Relaxed crystal structures

RbAt (Fm-3m), relaxed in r2SCAN+rVV10:
{"group": "Fm-3m", "cell": {"a": 7.469}, "sites": [["Rb", "4a", 0, 0, 0], ["At", "4b", 0.5, 0.5, 0.5]]}

FrH (Fm-3m), relaxed in r2SCAN+rVV10:
{"group": "Fm-3m", "cell": {"a": 6.405}, "sites": [["Fr", "4a", 0, 0, 0], ["H", "4b", 0.5, 0.5, 0.5]]}

CsAt (Fm-3m), relaxed in r2SCAN+rVV10:
{"group": "Fm-3m", "cell": {"a": 7.832}, "sites": [["Cs", "4a", 0, 0, 0], ["At", "4b", 0.5, 0.5, 0.5]]}
